Relaxed structures: amorphous Al57Hf22La21 oxynitride with 23% N

A learned potential made each cell by melting and quenching, and DFT then relaxed it at 0 K.

A cell of the glass, with its volume free (Al23Hf9La8N13O45), relaxed in r2SCAN+rVV10:
98
Lattice="10.9266 0 0 0 10.9266 0 0 0 10.9266" pbc="T T T"
O 8.794 6.629 0.189
La 3.18 4.56 0.324
Hf 6.872 6.273 0.788
N 8.334 1.973 0.913
O 3.316 6.793 0.857
O 4.76 0.349 1.078
Al 3.586 1.591 1.188
Al 6.048 10.152 1.212
O 1.808 1.424 1.427
O 0.826 9.529 1.362
La 10.526 3.01 1.639
Hf 6.489 3.203 1.618
O 8.088 4.606 1.678
La 9.476 8.668 1.652
O 1.409 4.465 1.812
O 5.551 5.114 1.793
O 4.382 2.913 2.046
O 7.599 10.327 2.067
Al 0.984 0.129 2.305
O 5.281 8.898 2.303
Al 8.379 0.937 2.426
N 7.572 7.304 2.377
La 2.913 8.486 2.412
O 10.347 6.448 2.594
Al 8.7 5.881 2.76
N 10.201 0.64 2.979
Al 0.864 5.558 3.097
O 7.388 2.185 3.354
Al 6.376 8.109 3.453
O 2.13 10.547 3.543
N 2.327 6.458 3.658
La 4.096 4.745 3.801
O 0.148 4.406 4.311
O 8.273 5.347 4.329
O 5.571 6.848 4.493
Al 10.271 10.915 4.733
O 10.044 9.081 4.758
Al 7.319 3.02 4.921
O 6.839 8.997 4.919
O 6.061 4.253 5.05
O 3.501 2.813 5.073
Al 2.316 10.412 5.298
Al 6.807 5.841 5.368
Al 2.09 6.818 5.404
Hf 9.774 5.002 5.796
N 2.201 8.637 5.761
O 3.982 10.841 5.892
N 0.76 0.258 5.955
N 8.988 0.274 6.043
La 1.344 2.691 6.044
N 8.809 3.258 6.032
O 6.589 1.791 6.065
O 0.401 6.73 6.147
Al 0.284 8.541 6.068
Hf 8.342 9.342 6.227
La 4.757 8.613 6.272
Hf 4.573 1.875 6.426
O 8.244 6.352 6.478
N 2.948 5.729 6.582
Al 8.218 1.725 6.832
O 5.869 6.165 7.183
O 0.179 4.434 7.341
O 2.905 1.755 7.518
N 10.05 8.993 7.466
Al 4.373 5.243 7.596
O 6.899 9.745 7.713
Hf 10.569 0.165 7.775
O 4.835 3.567 7.848
Al 7.443 6.133 8.024
Hf 1.466 6.014 8.143
O 0.279 1.997 8.164
O 5.407 1.099 8.564
N 8.376 1.234 8.62
O 4.662 8.83 8.603
O 7.843 7.677 8.793
Al 6.897 0.197 8.88
Al 0.247 3.523 8.924
O 10.352 6.393 8.867
Al 9.641 8.006 8.932
La 3.195 0.157 9.14
O 7.936 4.908 9.136
O 3.737 5.867 9.135
Al 6.391 8.641 9.239
O 0.964 10.487 9.203
O 1.706 7.702 9.313
Al 5.041 2.664 9.366
O 1.647 4.456 9.404
Hf 8.199 2.777 10.015
Al 9.422 5.445 10.014
Hf 3.679 7.67 10.052
N 10.042 3.755 10.319
O 6.628 10.048 10.335
O 3.598 2.231 10.371
O 10.201 8.81 10.371
Al 1.038 9.17 10.412
N 6.232 3.296 10.542
O 5.788 7.457 10.473
O 2.862 9.364 10.825

A cell of the glass, with its volume free (Al23Hf9La9N14O45), relaxed in r2SCAN+rVV10:
100
Lattice="10.8852 0 0 0 10.8852 0 0 0 10.8852" pbc="T T T"
O 0.292 7.25 0.08
Al 4.033 9.681 0.201
O 9.077 2.434 0.464
Al 10.351 3.697 0.528
O 2.738 6.169 0.521
O 1.208 3.616 0.745
O 7.111 10.602 0.768
Al 6.055 3.096 1.028
O 7.218 4.465 1.048
O 4.046 0.389 1.094
N 4.436 3.964 1.136
La 1.57 1.19 1.205
O 4.912 8.925 1.455
La 5.16 6.584 1.72
O 9.887 4.675 1.943
Hf 8.504 0.939 2.009
O 9.17 9.934 2.137
N 6.513 1.77 2.286
La 1.1 6.145 2.342
Al 8.164 5.048 2.434
Hf 5.583 10.66 2.451
O 10.395 1.935 2.769
Al 3.926 3.86 2.882
O 2.861 2.495 3.032
N 7.344 6.506 3.07
O 1.796 10.783 3.207
O 3.24 5.449 3.315
Al 10.131 3.597 3.525
O 0.195 7.946 3.452
O 5.507 4.098 3.667
O 6.187 9.266 3.791
N 8.329 3.929 3.95
La 8.572 8.342 3.923
O 0.596 4.612 4.045
O 4.529 0.612 4.104
Al 2.79 1.086 4.072
N 8.271 0.912 4.15
Hf 6.743 2.479 4.244
Al 10.057 1.192 4.407
N 3.217 8.105 4.44
Hf 1.468 9.112 4.484
Al 6.675 5.563 4.633
Al 3.518 6.326 4.843
Al 4.985 8.528 4.893
O 5.32 6.711 5.011
O 10.247 2.745 5.254
O 1.945 1.962 5.435
O 10.852 10.868 5.358
O 2.777 10.564 5.688
Hf 1.305 3.864 5.806
O 8.07 6.132 5.806
O 6.084 1.471 5.942
O 6.556 4.182 5.899
Al 4.61 0.404 5.964
Hf 8.73 4.208 6.096
N 2.623 5.457 6.211
Al 1.339 0.517 6.337
O 8.512 8.886 6.288
O 5.197 9.63 6.328
N 0.777 8.486 6.395
La 7.986 0.236 6.688
N 10.608 4.697 6.957
Hf 0.672 6.621 7.205
Al 10.011 8.803 7.281
O 4.025 1.388 7.405
O 8.159 2.722 7.376
La 5.552 3.229 7.705
O 4.659 7.212 7.673
La 6.999 7.302 7.82
La 3.094 9.118 7.799
O 1.647 3.192 7.872
Al 3.455 5.947 7.858
N 1.514 0.326 8.107
N 9.914 7.269 8.314
O 9.792 10.199 8.296
Al 2.582 1.762 8.401
Al 0.03 3.623 8.415
N 2.05 6.837 8.638
O 7.589 0.693 8.928
O 3.977 4.602 8.855
O 10.197 2.115 8.952
Al 10.866 0.457 9.058
O 7.486 4.568 9.073
O 7.359 8.963 9.329
Hf 8.086 2.556 9.485
O 4.911 10.503 9.742
O 10.386 4.589 9.851
Al 10.063 6.35 9.856
Al 6.692 10.451 9.92
N 2.992 2.091 10.122
N 6.097 2.322 10.232
Al 1.962 7.35 10.355
O 2.664 8.959 10.376
Al 4.577 1.329 10.459
Al 7.243 5.554 10.51
O 5.851 6.541 10.499
Hf 3.057 4.147 10.635
O 10.853 0.034 10.768
O 8.627 6.579 10.809
La 9.312 9.067 10.811

A cell of the glass, with its volume free (Al23Hf9La8N13O45), relaxed in r2SCAN+rVV10:
98
Lattice="10.8542 0 0 0 10.8542 0 0 0 10.8542" pbc="T T T"
Al 0.745 2.917 0.07
Hf 10.591 6.192 0.185
N 1.418 7.6 0.303
N 10.009 2.169 0.515
La 7.371 6.222 0.453
O 9.672 8.026 0.545
O 5.236 10.582 0.466
Al 2.993 6.791 0.836
Al 8.513 9.392 0.834
O 2.171 2.813 1.042
O 4.431 7.895 0.974
O 7.194 3.534 1.207
Al 0.313 9.111 1.168
Al 3.134 4.212 1.406
O 7.101 8.524 1.428
Al 8.981 3.479 1.517
N 9.433 5.275 1.576
N 9.726 10.244 1.91
Al 10.165 1.136 2.067
N 2.57 5.726 2.252
Al 5.662 8.061 2.333
Al 5.108 10.842 2.254
O 3.44 0.482 2.354
O 4.528 3.804 2.395
O 6.289 1.285 2.499
Al 6.064 3.067 2.493
O 6.019 6.393 2.797
O 0.855 9.009 2.947
N 9.151 2.397 3.017
O 0.685 1.375 3.181
O 5.262 9.449 3.346
Al 9.995 9.411 3.604
La 0.87 6.522 3.703
Hf 4.075 5.694 3.769
O 9.393 7.755 3.849
Hf 7.762 1.447 4.138
La 2.243 0.064 4.239
O 6.604 3.207 4.217
La 8.187 5.978 4.205
O 8.589 10.398 4.244
O 10.309 4.698 4.388
Hf 10.688 2.787 4.487
N 3.54 7.491 4.475
O 2.485 4.973 4.857
Al 4.83 8.54 5.201
O 6.608 8.215 5.329
O 6.486 0.337 5.365
O 5.289 5.198 5.423
Al 7.478 9.7 5.406
O 10.843 9.989 5.379
N 9.125 1.983 5.727
Al 5.631 3.491 5.728
O 1.111 1.848 5.809
O 0.245 7.136 6.027
O 4.182 10.117 6.094
Al 9.771 0.31 6.314
N 4.476 2.228 6.371
Al 5.27 0.632 6.586
O 8.647 5.377 6.644
La 2.775 6.235 6.647
Al 0.486 8.775 6.573
O 8.445 10.111 6.841
O 4.625 7.798 7.032
O 6.741 3.62 7.097
O 2.086 8.859 7.218
Hf 8.665 3.298 7.267
La 6.338 6.159 7.526
Al 0.89 2.197 7.559
Al 3.768 9.212 7.625
O 10.615 3.694 7.75
Hf 9.819 6.68 7.716
O 10.691 0.693 7.767
O 2.173 3.506 7.78
O 8.112 7.701 7.818
Al 3.887 3.075 7.862
O 4.269 4.878 8.058
O 5.974 10.837 8.122
O 10.579 8.639 8.176
O 1.001 6.25 8.429
Hf 7.451 9.472 8.57
Al 1.029 4.529 8.663
O 8.555 2.12 8.867
Hf 1.44 8.748 9.424
N 3.439 9.418 9.413
O 1.084 1.972 9.452
O 9.305 5.945 9.547
N 4.483 2.609 9.606
O 6.193 8.239 9.586
Al 4.721 4.462 9.732
O 6.346 5.078 9.713
Hf 10.091 0.706 9.756
La 6.646 1.707 10.098
N 8.346 10.412 10.118
O 0.799 4.548 10.386
Al 4.892 9.018 10.478
N 0.763 10.289 10.562
La 2.989 0.804 10.798
O 3.66 5.276 10.848

A cell of the glass, with its volume free (Al23Hf9La9N14O45), relaxed in r2SCAN+rVV10:
100
Lattice="10.8904 0 0 0 10.8904 0 0 0 10.8904" pbc="T T T"
O 0.307 0.856 0.098
Al 6.323 8.818 0.066
O 2.305 7.659 0.15
O 10.311 8.1 0.401
Al 7.928 3.518 0.516
O 4.589 8.933 0.522
O 0.851 5.639 0.575
O 5.57 0.533 1.083
Al 10.456 4.568 1.204
O 9.08 0.151 1.441
Al 9.244 9.213 1.414
O 0.736 3.242 1.485
Al 3.622 7.728 1.454
N 7.454 8.869 1.467
O 3.796 2.764 1.571
O 6.834 4.233 1.712
Hf 3.709 10.627 1.667
O 9.203 3.091 1.75
Hf 10.664 1.51 1.881
Hf 0.849 7.257 1.911
La 4.614 4.782 2.083
O 5.18 7.094 2.242
N 1.906 0.774 2.337
O 2.791 6.332 2.289
N 2.67 8.989 2.547
O 10.377 5.716 2.65
Al 6.637 7.954 2.82
N 10.434 8.907 2.775
La 6.977 0.361 2.916
Al 3.101 2.021 2.943
O 4.435 0.944 3.508
Hf 1.153 10.066 3.574
La 8.239 4.304 3.719
O 7.836 7.075 3.761
O 5.724 9.226 3.764
O 10.792 1.081 3.931
O 1.06 7.179 4.022
O 2.404 2.994 4.205
Al 0.264 5.661 4.371
La 3.493 7.525 4.376
O 7.785 2.053 4.459
Hf 9.498 8.255 4.473
O 10.453 4.034 4.582
O 4.494 5.056 4.722
Al 1.319 1.705 4.835
O 8.006 9.651 4.891
N 2.304 0.152 5.175
Al 4.125 0.767 5.286
N 10.756 9.604 5.424
Al 3.281 3.914 5.548
Al 6.297 9.151 5.526
O 9.92 6.479 5.573
O 5.522 7.511 5.729
La 9.233 0.639 5.814
Al 5.664 5.804 5.893
N 1.712 5.033 6
O 7.296 5.148 5.952
O 5.426 10.702 6.09
N 4.186 2.405 6.224
O 0.641 2.315 6.338
Al 0.086 3.983 6.255
O 2.482 8.222 6.368
Hf 1.349 9.922 6.744
Al 8.808 5.719 6.787
O 6.835 9.168 7.303
N 9.534 4.156 7.357
O 4.978 5.122 7.372
Hf 1.747 6.604 7.358
La 6.624 3.049 7.453
O 7.789 0.945 7.645
Al 3.739 1.594 7.833
Al 6.297 10.83 7.826
O 2.911 10.882 7.814
O 0.07 0.338 7.864
Al 0.83 1.913 8.056
N 8.64 6.745 8.312
O 0.941 8.515 8.357
O 2.41 2.512 8.488
Al 7.581 8.265 8.569
N 5.302 1.364 8.718
O 3.212 6.764 8.705
N 0.608 5.855 8.922
Al 10.22 4.424 9.059
Hf 4.98 5.786 9.231
O 8.973 9.184 9.212
O 10.841 2.787 9.294
Hf 10.342 7.659 9.359
La 3.276 9.267 9.378
O 6.583 4.547 9.451
La 9.318 0.585 9.734
Al 7.797 5.835 9.741
O 6.483 10.165 9.712
N 6.414 7.292 9.792
Al 2.067 6.042 10.247
Al 6.048 0.97 10.347
O 7.473 2.036 10.548
N 9.108 4.806 10.602
O 3.628 5.093 10.582
O 3.073 0.138 10.746
La 2.185 2.372 10.804

A cell of the glass, with its volume free (Al23Hf9La8N13O45), relaxed in r2SCAN+rVV10:
98
Lattice="10.7752 0 0 0 10.7752 0 0 0 10.7752" pbc="T T T"
Al 7.156 0.742 0.074
O 3.682 3.648 0.199
O 9.432 5.004 0.197
O 8.302 7.93 0.18
O 5.333 1.006 0.295
Hf 1.503 10.669 0.77
La 9.63 2.73 1.236
O 0.211 7.2 1.182
N 2.476 9.022 1.308
O 5.91 3.853 1.387
O 5.631 8.158 1.352
O 8.126 0.753 1.545
Al 9.785 5.948 1.603
Hf 4.538 2.397 1.751
O 3.029 0.994 1.855
La 9.312 9.156 1.884
O 3.324 6.219 2.044
O 0.542 1.265 2.144
La 5.988 6.089 2.286
Hf 1.803 7.543 2.438
La 4.475 9.724 2.41
O 10.262 4.591 2.673
O 8.743 6.895 2.691
O 3.065 3.327 2.928
O 7.261 9.662 2.872
O 5.541 1.171 3.023
Al 7.273 0.746 3.149
Al 1.932 1.906 3.109
Al 3.1 5.051 3.355
O 0.402 8.939 3.443
O 8.309 2.134 3.687
O 7.447 5.094 4.035
O 1.612 5.772 3.969
O 2.885 8.39 4.089
Al 0.24 4.719 4.282
N 4.477 5.58 4.413
Al 8.6 6.382 4.391
O 2.544 0.961 4.541
O 5.427 8.336 4.474
Al 7.006 9.122 4.49
O 0.891 3.032 4.585
Al 7.632 3.474 4.602
Al 4.004 7.292 4.908
O 7.069 0.066 4.953
Hf 1.437 9.574 5.037
O 6.043 3.037 5.1
N 7.935 7.827 5.382
N 9.934 5.716 5.463
O 0.363 0.399 5.705
Al 1.492 1.828 5.746
Al 5.098 4.421 5.682
La 4.965 1.051 5.899
La 8.97 1.005 5.955
O 8.552 3.288 6.137
O 3.975 3.256 6.429
O 0.509 8.448 6.369
Hf 6.166 7.466 6.584
O 2.768 10.161 6.649
N 3.967 7.376 6.741
Al 9.436 4.643 6.859
O 5.983 5.433 6.887
Hf 9.401 7.892 7.005
O 5.75 9.574 7.083
O 7.053 1.167 7.471
O 1.476 2.009 7.472
La 1.778 6.163 7.602
N 9.029 9.76 7.632
Hf 3.728 8.978 7.891
N 0.079 4.616 8.017
Al 7.199 10.21 8.021
Al 4.087 3.089 8.17
La 0.721 10.494 8.218
O 4.365 1.342 8.311
O 9.68 1.98 8.326
N 7.184 7.524 8.264
N 8.28 4.813 8.352
Hf 7.752 2.803 8.488
Al 0.416 2.941 8.555
O 2.923 4.294 8.626
Al 6.688 5.666 8.596
O 2.045 8.349 8.848
O 5.704 3.601 8.93
N 10.138 7.328 8.921
Al 9.74 5.512 9.304
Al 9.073 8.946 9.621
O 4.731 9.448 9.63
Al 4.254 0.399 9.778
N 7.432 10.057 9.825
O 2.491 0.335 9.899
O 1.59 6.014 10.1
Al 2.183 4.342 10.23
N 5.878 6.04 10.244
Al 0.834 7.707 10.168
O 0.886 3.08 10.287
Hf 6.36 8.115 10.264
O 7.796 2.322 10.36
Al 5.285 4.367 10.525
N 10.7 9.662 10.49

A cell of the glass, with its volume free (Al23Hf9La9N14O45), relaxed in r2SCAN+rVV10:
100
Lattice="10.8198 0 0 0 10.8198 0 0 0 10.8198" pbc="T T T"
Al 0.563 2.434 0.017
Al 2.918 0.094 0.055
O 6.974 2.164 0.409
O 3.234 9.204 0.351
Al 2.972 4.139 0.476
Al 0.663 5.53 0.476
N 2.507 6.016 0.612
N 8.186 8.348 0.896
Al 0.14 10.445 0.93
Hf 8.855 2.853 0.959
N 9.582 0.861 1.216
O 10.403 6.79 1.213
N 0.155 3.885 1.403
O 8.042 4.651 1.421
Al 4.69 9.777 1.435
O 3.889 0.58 1.464
O 5.712 7.017 1.464
La 5.887 4.034 1.811
Al 9.678 8.22 2.014
N 3.047 3.406 2.271
O 6.279 10.142 2.373
Al 2.934 1.572 2.534
Hf 6.952 8.172 2.584
N 10.747 9.551 2.677
Al 1.219 3.384 2.856
O 3.975 8.958 2.854
N 1.115 1.51 3.065
La 9.627 5.298 3.132
La 3.532 6.656 3.069
Hf 9.861 0.68 3.244
O 9.023 2.607 3.228
O 8.713 7.482 3.329
O 5.222 5.156 3.688
Al 6.461 0.32 3.843
O 6.3 2.109 3.979
O 3.431 0.801 4.093
O 1.17 7.121 4.062
O 8.151 0.108 4.229
O 7.835 4.613 4.378
O 6.174 7.695 4.433
Al 0.445 8.753 4.35
Al 3.78 9.854 4.366
Al 7.829 2.875 4.537
N 0.623 4.233 4.459
Al 1.621 0.77 4.7
O 1.823 9.833 4.943
O 5.473 10.254 4.984
O 10.628 0.792 5.241
La 4.236 3.102 5.252
Hf 6.476 5.785 5.3
O 3.293 5.212 5.487
O 3.736 8.474 5.508
O 9.942 8.683 5.562
Hf 10.816 2.776 5.743
Hf 1.467 5.862 5.664
O 1.967 2.03 5.913
Al 5.483 8.591 5.882
O 8.714 2.581 6.06
O 5.913 4.179 6.292
Al 9.515 7.324 6.596
O 10.536 5.883 6.737
Al 2.372 9.172 6.69
La 8.516 10.636 6.667
N 7.963 6.428 6.75
O 5.401 6.842 6.791
O 1.524 7.646 6.752
N 6.554 9.131 7.373
O 3.688 10.127 7.446
O 0.197 3.259 7.625
O 1.17 10.194 7.645
Al 6.815 7.371 7.811
O 4.249 2.74 7.87
La 8.584 4.296 7.95
O 1.97 5.438 7.91
La 4.363 5.227 8.137
La 2.272 1.441 8.209
Al 0.809 6.867 8.254
O 10.007 7.992 8.274
O 9.477 10.606 8.646
Hf 5.13 9.832 8.735
O 6.514 0.66 8.785
Al 0.903 4.347 8.827
O 6.642 3.904 8.9
Al 0.129 9.528 8.882
Hf 5.558 2.352 9.444
N 4.612 7.483 9.406
O 1.545 8.055 9.366
O 7.395 7.05 9.511
N 10.64 5.695 9.581
O 4.061 0.701 9.687
O 9.767 2.808 10.024
N 1.885 3.377 9.981
Hf 9.358 7.335 10.221
Al 2.964 7.596 10.346
La 7.997 10.669 10.54
Al 6.011 7.604 10.601
O 10.365 9.186 10.605
N 1.244 0.661 10.712
O 4.605 3.82 10.659
O 5.804 9.442 10.777
